Relaxed structures: In0.9375Ga0.0625As0.875Sb0.125/Al0.3125Ga0.6875Sb on GaSb(001)

Each layer is strained to the substrate's lattice, and an alloy is one quasirandom cell.

Bulk In0.9375Ga0.0625As0.875Sb0.125, strained in its (001) plane (14 As, 1 Ga, 15 In and 2 Sb atoms), relaxed in r2SCAN+rVV10:
32
Lattice="8.6394 0 0 0 8.6394 0 0 0 12.2379" pbc="T T T"
In 4.334 0.003 0.787
In 0.002 4.232 0.849
In 4.319 4.314 0.776
In 8.629 0.085 0.863
As 2.18 0.014 2.322
As 6.461 0.014 2.32
As 2.189 4.305 2.353
As 6.451 4.305 2.35
In 6.458 6.511 3.832
In 2.194 2.141 3.876
In 6.444 2.128 3.854
In 2.18 6.498 3.854
As 8.625 2.142 5.328
As 8.624 6.5 5.327
As 4.333 2.041 5.417
As 4.333 6.595 5.416
In 4.4 4.307 6.778
In 8.547 4.322 6.8
Ga 4.326 0.015 6.861
In 8.637 0 6.879
As 2.275 0.026 8.294
As 6.367 0.017 8.297
Sb 2.166 4.304 8.391
As 6.46 4.298 8.387
In 6.375 6.5 9.829
In 6.455 2.133 9.914
In 2.276 6.599 9.914
In 2.178 2.051 9.998
As 4.338 2.145 11.5
As 8.619 2.134 11.471
As 4.347 6.491 11.504
Sb 8.624 6.501 11.465

A superlattice of the two layers (9 Al, 22 As, 16 Ga, 23 In and 26 Sb atoms), relaxed in r2SCAN:
96
Lattice="8.6394 0 0 0 8.6394 0 0 0 36.7794" pbc="T T T"
In 4.313 4.326 0.811
In 0.015 8.637 0.777
In 4.303 8.633 0.772
In 0.004 4.323 0.851
As 2.16 8.633 2.312
As 6.478 8.636 2.256
As 2.179 4.326 2.37
As 6.458 4.324 2.356
In 6.464 2.114 3.817
In 6.455 6.527 3.833
In 2.175 2.136 3.857
In 2.181 6.504 3.877
As 8.62 2.138 5.328
As 8.619 6.504 5.335
As 4.338 2.036 5.379
As 4.338 6.6 5.423
In 4.399 4.297 6.769
In 8.543 4.32 6.802
Ga 4.328 0.023 6.853
In 8.635 0.003 6.885
As 2.279 0.03 8.291
As 6.363 0.02 8.296
Sb 2.168 4.303 8.394
As 6.454 4.295 8.387
In 6.373 6.504 9.828
In 6.453 2.129 9.916
In 2.283 6.607 9.917
In 2.182 2.047 10.004
As 4.342 2.137 11.51
As 8.615 2.116 11.468
As 4.353 6.5 11.515
Sb 8.623 6.515 11.462
In 4.322 4.312 13.012
In 4.347 0.004 13.056
In 8.617 0.085 13.128
In 0.002 4.228 13.053
As 2.18 0.02 14.578
As 6.461 0.02 14.63
As 2.172 4.298 14.558
As 6.471 4.3 14.564
In 2.184 2.165 16.113
In 6.457 2.177 16.133
In 2.161 6.473 16.067
In 6.481 6.463 16.09
As 0.006 2.164 17.636
As 0.01 6.476 17.622
As 4.312 6.467 17.622
As 4.314 2.17 17.678
Al 0.007 4.324 18.912
Al 0.005 8.635 18.916
Al 4.317 8.625 18.922
Ga 4.313 4.332 18.98
Sb 2.149 4.324 20.489
Sb 6.491 4.33 20.47
Sb 2.159 8.635 20.474
Sb 6.482 8.629 20.46
Ga 2.161 2.154 22.008
Al 6.48 2.154 22
Ga 2.158 6.486 22.013
Ga 6.482 6.484 22.003
Sb 0.007 2.16 23.545
Sb 4.314 2.16 23.542
Sb 4.324 6.48 23.533
Sb 8.636 6.48 23.541
Ga 0.001 4.323 25.07
Ga 4.319 4.324 25.065
Ga 0.001 8.637 25.073
Ga 4.319 8.636 25.066
Sb 6.475 0.001 26.603
Sb 2.162 4.328 26.596
Sb 6.478 4.32 26.6
Sb 2.164 8.631 26.599
Al 2.162 2.162 28.139
Ga 6.474 2.162 28.136
Ga 2.164 6.478 28.131
Ga 6.476 6.478 28.133
Sb 4.327 2.163 29.687
Sb 8.63 2.157 29.673
Sb 0.002 6.483 29.66
Sb 4.318 6.477 29.672
Ga 4.322 4.326 31.215
Al 8.634 4.324 31.208
Al 4.323 8.634 31.234
Al 8.636 8.635 31.222
Sb 2.164 4.32 32.749
Sb 2.155 -0.001 32.777
Sb 6.474 4.327 32.756
Sb 6.485 8.628 32.781
Ga 2.16 2.173 34.302
Al 6.48 2.168 34.313
Ga 2.151 6.466 34.301
Ga 6.487 6.466 34.313
Sb 0.012 2.183 35.835
Sb 4.307 2.171 35.827
Sb 0.005 6.457 35.836
Sb 4.313 6.467 35.812
